Relaxed crystal structures

Zn2WO4 (C2/c), relaxed in r2SCAN+U+rVV10:
{"group": "C2/c", "cell": {"a": 7.89, "b": 10.784, "c": 4.776, "beta": 114.93}, "sites": [["Zn", "8f", 0.1418, 0.1182, 0.4675], ["W", "4e", 0, 0.6035, 0.25], ["O", "8f", 0.1515, 0.4499, 0.1586], ["O", "8f", 0.1529, 0.2932, 0.6772]]}

WO3 (P4/nmm), relaxed in r2SCAN+U+rVV10:
{"group": "P4/nmm", "origin": 2, "cell": {"a": 5.3, "c": 3.938}, "sites": [["W", "2c", 0.25, 0.25, 0.0675], ["O", "2c", 0.25, 0.25, 0.5109], ["O", "4d", 0, 0, 0]]}

W2O5 (P2/m), relaxed in r2SCAN+U+rVV10:
{"group": "P2/m", "cell": {"a": 6.673, "b": 3.789, "c": 7.768, "beta": 107.56}, "sites": [["W", "2m", 0.1945, 0, 0.1773], ["W", "2m", 0.2121, 0, 0.6775], ["O", "2m", 0.1311, 0, 0.4153], ["O", "2m", 0.1315, 0, 0.9016], ["O", "2m", 0.4936, 0, 0.7494], ["O", "2n", 0.1964, 0.5, 0.1764], ["O", "2n", 0.1997, 0.5, 0.6759]]}

W2O5 (P2/m), relaxed in r2SCAN:
{"group": "P2/m", "cell": {"a": 6.588, "b": 3.786, "c": 7.767, "beta": 111.08}, "sites": [["W", "2m", 0.1554, 0, 0.1594], ["W", "2m", 0.2314, 0, 0.6757], ["O", "2m", 0.1249, 0, 0.4105], ["O", "2m", 0.1787, 0, 0.9056], ["O", "2m", 0.5211, 0, 0.7448], ["O", "2n", 0.1612, 0.5, 0.1679], ["O", "2n", 0.2199, 0.5, 0.6742]]}

ZnWO4 (P2/c), relaxed in r2SCAN+U+rVV10:
{"group": "P2/c", "cell": {"a": 4.659, "b": 5.692, "c": 4.909, "beta": 90.53}, "sites": [["Zn", "2e", 0, 0.178, 0.25], ["W", "2f", 0.5, 0.6831, 0.25], ["O", "4g", 0.2433, 0.1224, 0.5966], ["O", "4g", 0.2824, 0.3943, 0.0643]]}

W3O8 (Pbam), relaxed in r2SCAN+U+rVV10:
{"group": "Pbam", "cell": {"a": 10.36, "b": 14.181, "c": 3.781}, "sites": [["W", "4g", 0.0301, 0.1121, 0], ["W", "4g", 0.1264, 0.6695, 0], ["W", "4g", 0.2115, 0.4149, 0], ["O", "4g", 0.0656, 0.345, 0], ["O", "4g", 0.1137, 0.9887, 0], ["O", "4g", 0.1371, 0.5295, 0], ["O", "4g", 0.1321, 0.8156, 0], ["O", "4g", 0.1828, 0.1724, 0], ["O", "4h", 0.0234, 0.1135, 0.5], ["O", "4h", 0.125, 0.6715, 0.5], ["O", "4h", 0.2278, 0.4082, 0.5]]}

W18O49 (P2/m), relaxed in r2SCAN+U+rVV10:
{"group": "P2/m", "cell": {"a": 14.043, "b": 3.784, "c": 17.707, "beta": 110.49}, "sites": [["W", "2m", 0.0257, 0, 0.7764], ["W", "2m", 0.0735, 0, 0.5745], ["W", "2m", 0.1244, 0, 0.087], ["W", "2m", 0.1994, 0, 0.4135], ["W", "2m", 0.2482, 0, 0.7565], ["W", "2m", 0.2843, 0, 0.9527], ["W", "2m", 0.3524, 0, 0.2782], ["W", "2m", 0.369, 0, 0.6274], ["W", "2m", 0.4954, 0, 0.859], ["O", "1a", 0, 0, 0], ["O", "2m", 0.0324, 0, 0.148], ["O", "2m", 0.0833, 0, 0.4633], ["O", "2m", 0.0896, 0, 0.3121], ["O", "2m", 0.0988, 0, 0.6947], ["O", "2m", 0.1762, 0, 0.8416], ["O", "2m", 0.2062, 0, 0.0157], ["O", "2m", 0.2269, 0, 0.6365], ["O", "2m", 0.2305, 0, 0.1867], ["O", "2m", 0.2887, 0, 0.3592], ["O", "2m", 0.3035, 0, 0.5178], ["O", "2m", 0.3569, 0, 0.87], ["O", "2m", 0.3854, 0, 0.7452], ["O", "2m", 0.4131, 0, 0.0338], ["O", "2m", 0.4163, 0, 0.1927], ["O", "2m", 0.4958, 0, 0.3545], ["O", "2n", 0.0341, 0.5, 0.7777], ["O", "2n", 0.0741, 0.5, 0.5767], ["O", "2n", 0.1265, 0.5, 0.086], ["O", "2n", 0.1936, 0.5, 0.4176], ["O", "2n", 0.2483, 0.5, 0.7578], ["O", "2n", 0.2842, 0.5, 0.9485], ["O", "2n", 0.3559, 0.5, 0.28], ["O", "2n", 0.3656, 0.5, 0.6302], ["O", "2n", 0.4876, 0.5, 0.8616]]}

W17O47 (P2/m), relaxed in r2SCAN+U+rVV10:
{"group": "P2/m", "cell": {"a": 12.379, "b": 3.783, "c": 18.862, "beta": 102.74}, "sites": [["W", "1a", 0, 0, 0], ["W", "2m", 0.0022, 0, 0.1945], ["W", "2m", 0.0779, 0, 0.6236], ["W", "2m", 0.2182, 0, 0.4647], ["W", "2m", 0.2593, 0, 0.7841], ["W", "2m", 0.2812, 0, 0.9597], ["W", "2m", 0.3055, 0, 0.2872], ["W", "2m", 0.3903, 0, 0.649], ["W", "2m", 0.4703, 0, 0.1436], ["O", "1b", 0, 0.5, 0], ["O", "2m", 0.0338, 0, 0.106], ["O", "2m", 0.0725, 0, 0.3997], ["O", "2m", 0.0935, 0, 0.7327], ["O", "2m", 0.1191, 0, 0.5388], ["O", "2m", 0.1402, 0, 0.2492], ["O", "2m", 0.1611, 0, 0.9987], ["O", "2m", 0.1732, 0, 0.8599], ["O", "2m", 0.2428, 0, 0.6748], ["O", "2m", 0.2809, 0, 0.3878], ["O", "2m", 0.3394, 0, 0.5489], ["O", "2m", 0.3608, 0, 0.1924], ["O", "2m", 0.373, 0, 0.8818], ["O", "2m", 0.3947, 0, 0.0451], ["O", "2m", 0.4116, 0, 0.7623], ["O", "2m", 0.4622, 0, 0.3368], ["O", "2n", 0.011, 0.5, 0.8045], ["O", "2n", 0.0813, 0.5, 0.6306], ["O", "2n", 0.2149, 0.5, 0.4701], ["O", "2n", 0.2598, 0.5, 0.7829], ["O", "2n", 0.2876, 0.5, 0.956], ["O", "2n", 0.3037, 0.5, 0.2847], ["O", "2n", 0.3838, 0.5, 0.6514], ["O", "2n", 0.4793, 0.5, 0.1421]]}

W10O29 (P2/m), relaxed in r2SCAN+U+rVV10:
{"group": "P2/m", "cell": {"a": 12.048, "b": 3.774, "c": 23.656, "beta": 94.4}, "sites": [["W", "2m", 0.0169, 0, 0.8235], ["W", "2m", 0.1134, 0, 0.3293], ["W", "2m", 0.1441, 0, 0.9737], ["W", "2m", 0.1765, 0, 0.6193], ["W", "2m", 0.2335, 0, 0.4859], ["W", "2m", 0.2723, 0, 0.1234], ["W", "2m", 0.3082, 0, 0.773], ["W", "2m", 0.3995, 0, 0.2758], ["W", "2m", 0.4354, 0, 0.9252], ["W", "2m", 0.4744, 0, 0.5681], ["O", "1a", 0, 0, 0], ["O", "1d", 0.5, 0, 0], ["O", "2m", 0.0354, 0, 0.6392], ["O", "2m", 0.0524, 0, 0.2587], ["O", "2m", 0.0835, 0, 0.8953], ["O", "2m", 0.1228, 0, 0.5321], ["O", "2m", 0.1253, 0, 0.1535], ["O", "2m", 0.1616, 0, 0.7897], ["O", "2m", 0.1698, 0, 0.4163], ["O", "2m", 0.2094, 0, 0.0507], ["O", "2m", 0.2526, 0, 0.6865], ["O", "2m", 0.2599, 0, 0.3133], ["O", "2m", 0.2917, 0, 0.9486], ["O", "2m", 0.3191, 0, 0.5738], ["O", "2m", 0.3327, 0, 0.2064], ["O", "2m", 0.369, 0, 0.8448], ["O", "2m", 0.4009, 0, 0.4792], ["O", "2m", 0.4177, 0, 0.1036], ["O", "2m", 0.4558, 0, 0.743], ["O", "2m", 0.4681, 0, 0.362], ["O", "2n", 0.0193, 0.5, 0.8178], ["O", "2n", 0.1134, 0.5, 0.3381], ["O", "2n", 0.1449, 0.5, 0.9732], ["O", "2n", 0.179, 0.5, 0.6105], ["O", "2n", 0.2527, 0.5, 0.4888], ["O", "2n", 0.2704, 0.5, 0.1285], ["O", "2n", 0.3087, 0.5, 0.7657], ["O", "2n", 0.4013, 0.5, 0.2847], ["O", "2n", 0.4376, 0.5, 0.9224], ["O", "2n", 0.4729, 0.5, 0.5616]]}
